Relaxed structures from a DFT study of a free-standing (100) film of 6 cation layers cut from polar orthorhombic (Pca21) ZrO2; polar axis c, with 2 H2O taken up on each face per 26 Å² cell

They can include metastable forms, forms that only their symmetry keeps from distorting, and reference structures, such as a clean host or a free molecule. Many lattices were held, and may come from another functional. Learned potentials proposed many of the starting structures, and made any amorphous part.

A film (8 H, 28 O and 12 Zr atoms), relaxed in r2SCAN+rVV10:
48
Lattice="5.0622 0 0 0 5.0847 0 0 0 32.1" pbc="T T F"
H 4.983 2.611 7.025
O 0.093 3.514 7.314
H 2.645 0.319 7.364
H 4.274 3.945 7.51
O 2.967 4.865 8.095
O 2.356 2.292 8.384
H 1.108 1.263 8.511
O 0.36 0.627 8.67
Zr 1.386 3.795 9.257
Zr 3.646 1.294 9.61
O 4.701 3.117 10.057
O 2.305 5.083 10.654
O 2.367 2.557 10.942
O 4.698 0.562 11.382
Zr 3.726 3.823 11.93
Zr 1.344 1.257 12.255
O 0.342 3.088 12.781
O 2.718 5.074 13.3
O 2.71 2.535 13.538
O 0.345 0.542 14.024
Zr 1.351 3.798 14.571
Zr 3.71 1.259 14.891
O 4.715 3.085 15.434
O 2.343 5.076 15.937
O 2.343 2.534 16.164
O 4.715 0.543 16.668
Zr 3.711 3.801 17.21
Zr 1.351 1.256 17.529
O 0.346 3.084 18.077
O 2.712 5.077 18.563
O 2.72 2.532 18.801
O 0.344 0.545 19.32
Zr 1.346 3.8 19.846
Zr 3.728 1.281 20.171
O 4.701 3.104 20.72
O 2.37 0.014 21.159
O 2.308 2.54 21.447
O 4.704 0.574 22.043
Zr 3.65 3.837 22.491
Zr 1.389 1.252 22.843
O 0.363 3.169 23.431
H 1.111 3.805 23.591
O 2.359 4.835 23.717
O 2.97 2.323 24.006
H 4.276 1.403 24.59
H 2.647 2.861 24.737
O 0.095 0.971 24.785
H 4.985 0.069 25.075

A film (8 H, 28 O and 12 Zr atoms), relaxed in r2SCAN+rVV10:
48
Lattice="5.0622 0 0 0 5.0847 0 0 0 32.5" pbc="T T F"
H 0.372 3.59 6.991
H 2.645 0.42 7.825
O 5.037 3.336 7.828
H 4.225 3.911 7.961
O 2.942 4.859 8.477
O 2.343 2.289 8.807
H 1.056 1.254 8.889
O 0.361 0.583 9.11
Zr 1.387 3.787 9.704
Zr 3.652 1.297 10.01
O 4.697 3.114 10.478
O 2.325 0.001 11.072
O 2.372 2.559 11.366
O 4.71 0.562 11.8
Zr 3.732 3.828 12.353
Zr 1.349 1.258 12.676
O 0.349 3.091 13.202
O 2.723 5.077 13.722
O 2.716 2.537 13.966
O 0.349 0.544 14.449
Zr 1.357 3.801 14.998
Zr 3.716 1.262 15.318
O 4.722 3.087 15.86
O 2.35 5.079 16.362
O 2.35 2.537 16.595
O 4.722 0.545 17.097
Zr 3.717 3.804 17.639
Zr 1.357 1.258 17.96
O 0.351 3.086 18.509
O 2.716 5.079 18.992
O 2.725 2.534 19.235
O 0.349 0.547 19.753
Zr 1.352 3.802 20.279
Zr 3.734 1.284 20.605
O 4.708 3.106 21.154
O 2.376 0.016 21.593
O 2.314 2.543 21.882
O 4.71 0.577 22.478
Zr 3.655 3.84 22.926
Zr 1.394 1.256 23.279
O 0.368 3.173 23.867
H 1.117 3.809 24.026
O 2.365 4.838 24.153
O 2.976 2.326 24.442
H 4.281 1.406 25.024
O 0.099 0.974 25.219
H 2.652 2.866 25.171
H 4.989 0.072 25.509

A film (8 H, 28 O and 12 Zr atoms), relaxed in r2SCAN+rVV10:
48
Lattice="5.0622 0 0 0 5.0847 0 0 0 32.5" pbc="T T F"
H 0.786 3.451 7.009
O 0.34 3.685 7.825
H 2.265 1.786 8.055
H 3.674 4.384 8.211
H 0.326 0.579 8.282
O 2.652 2.447 8.638
O 3.025 4.979 8.638
O 0.485 0.748 9.225
Zr 1.38 3.821 9.627
Zr 3.687 1.281 10.106
O 4.716 3.173 10.523
O 2.284 0.011 11.135
O 2.369 2.558 11.282
O 4.7 0.604 11.818
Zr 3.724 3.829 12.336
Zr 1.371 1.279 12.679
O 0.368 3.131 13.196
O 2.751 0.015 13.74
O 2.734 2.557 13.921
O 0.375 0.583 14.447
Zr 1.366 3.824 14.979
Zr 3.726 1.281 15.308
O 4.722 3.124 15.841
O 2.353 0.017 16.361
O 2.354 2.558 16.564
O 4.724 0.578 17.084
Zr 3.723 3.828 17.621
Zr 1.367 1.282 17.944
O 0.364 3.118 18.487
O 2.728 0.019 18.981
O 2.735 2.558 19.21
O 0.36 0.578 19.736
Zr 1.36 3.828 20.258
Zr 3.742 1.31 20.586
O 4.713 3.137 21.132
O 2.382 0.044 21.576
O 2.321 2.57 21.86
O 4.716 0.606 22.459
Zr 3.662 3.868 22.905
Zr 1.402 1.283 23.258
O 0.376 3.202 23.845
H 1.124 3.837 24.006
O 2.373 4.867 24.134
O 2.983 2.355 24.42
H 4.289 1.436 25.004
H 2.659 2.896 25.148
O 0.108 1.005 25.199
H 4.997 0.103 25.491

A film (8 H, 28 O and 12 Zr atoms), relaxed in r2SCAN+rVV10:
48
Lattice="5.0622 0 0 0 5.0847 0 0 0 32.9" pbc="T T F"
H 0.757 3.382 7.004
O 0.341 3.686 7.812
H 2.266 1.756 8.049
H 3.676 4.367 8.201
H 0.327 0.551 8.272
O 2.651 2.426 8.623
O 3.028 4.96 8.632
O 0.486 0.731 9.214
Zr 1.383 3.803 9.616
Zr 3.689 1.265 10.097
O 4.718 3.155 10.514
O 2.285 5.079 11.127
O 2.37 2.542 11.268
O 4.7 0.589 11.81
Zr 3.726 3.812 12.325
Zr 1.374 1.263 12.67
O 0.373 3.118 13.184
O 2.754 5.083 13.734
O 2.74 2.54 13.903
O 0.381 0.572 14.438
Zr 1.37 3.806 14.967
Zr 3.726 1.263 15.297
O 4.719 3.114 15.826
O 2.352 5.082 16.362
O 2.352 2.54 16.538
O 4.719 0.572 17.074
Zr 3.726 3.806 17.603
Zr 1.37 1.264 17.933
O 0.381 3.115 18.462
O 2.74 5.083 18.998
O 2.754 2.541 19.166
O 0.374 0.577 19.716
Zr 1.375 3.806 20.23
Zr 3.726 1.27 20.576
O 4.7 3.133 21.091
O 2.371 0.001 21.633
O 2.286 2.538 21.773
O 4.719 0.615 22.386
Zr 3.69 3.81 22.803
Zr 1.384 1.263 23.285
O 0.488 3.277 23.687
O 3.032 2.419 24.267
O 2.653 4.971 24.278
H 0.33 3.094 24.628
H 3.679 1.827 24.699
H 2.269 4.3 24.851
O 0.346 1.156 25.091
H 0.755 0.836 25.896

A film (8 H, 28 O and 12 Zr atoms), relaxed in r2SCAN+rVV10:
48
Lattice="5.0622 0 0 0 5.0847 0 0 0 32.8" pbc="T T F"
H 0.515 3.442 6.976
O 0.084 3.432 7.835
H 3.309 2.79 7.956
H 3.748 4.517 8.175
H 0.74 1.122 8.336
O 2.604 2.469 8.546
O 2.977 4.986 8.561
O 0.473 0.741 9.184
Zr 1.339 3.824 9.537
Zr 3.628 1.273 10.025
O 4.685 3.174 10.459
O 2.252 5.072 11.07
O 2.313 2.538 11.176
O 4.651 0.597 11.732
Zr 3.682 3.811 12.249
Zr 1.326 1.263 12.599
O 0.333 3.123 13.115
O 2.711 5.084 13.667
O 2.698 2.54 13.823
O 0.337 0.575 14.364
Zr 1.328 3.807 14.894
Zr 3.681 1.265 15.226
O 4.674 3.118 15.753
O 2.306 0 16.293
O 2.308 2.542 16.463
O 4.675 0.575 17.001
Zr 3.682 3.809 17.53
Zr 1.326 1.267 17.862
O 0.339 3.12 18.389
O 2.696 0.002 18.927
O 2.711 2.545 19.093
O 0.329 0.581 19.643
Zr 1.331 3.811 20.158
Zr 3.682 1.275 20.505
O 4.656 3.138 21.018
O 2.326 0.005 21.562
O 2.242 2.542 21.7
O 4.675 0.619 22.314
Zr 3.646 3.814 22.731
Zr 1.341 1.267 23.213
O 0.445 3.28 23.614
O 2.988 2.422 24.194
O 2.609 4.975 24.206
H 3.636 1.83 24.625
H 0.285 3.098 24.555
H 2.223 4.304 24.779
O 0.299 1.155 25.017
H 0.714 0.847 25.824

A film (8 H, 28 O and 12 Zr atoms), relaxed in r2SCAN+rVV10:
48
Lattice="5.0622 0 0 0 5.0847 0 0 0 32.8" pbc="T T F"
H 0.518 3.408 7.009
O 0.086 3.402 7.868
H 3.315 2.765 7.988
H 3.75 4.492 8.206
H 0.745 1.099 8.368
O 2.607 2.445 8.576
O 2.98 4.961 8.592
O 0.476 0.715 9.214
Zr 1.342 3.799 9.568
Zr 3.631 1.249 10.055
O 4.688 3.149 10.49
O 2.255 5.048 11.1
O 2.315 2.514 11.204
O 4.653 0.573 11.762
Zr 3.684 3.786 12.279
Zr 1.328 1.239 12.626
O 0.336 3.099 13.142
O 2.714 5.06 13.695
O 2.701 2.516 13.846
O 0.34 0.552 14.391
Zr 1.329 3.782 14.918
Zr 3.682 1.24 15.249
O 4.674 3.095 15.776
O 2.307 5.06 16.319
O 2.307 2.518 16.481
O 4.674 0.553 17.024
Zr 3.682 3.783 17.55
Zr 1.329 1.241 17.881
O 0.341 3.096 18.408
O 2.701 5.059 18.953
O 2.714 2.519 19.104
O 0.337 0.558 19.657
Zr 1.328 3.782 20.173
Zr 3.685 1.246 20.521
O 4.653 3.117 21.037
O 2.315 5.058 21.595
O 2.255 2.507 21.699
O 4.689 0.609 22.309
Zr 3.631 3.794 22.744
Zr 1.342 1.259 23.231
O 0.477 3.261 23.584
O 2.98 2.422 24.208
O 2.608 4.99 24.223
H 0.744 3.642 24.432
H 3.75 1.953 24.595
H 3.316 0.227 24.811
O 0.088 0.866 24.932
H 0.52 0.869 25.791
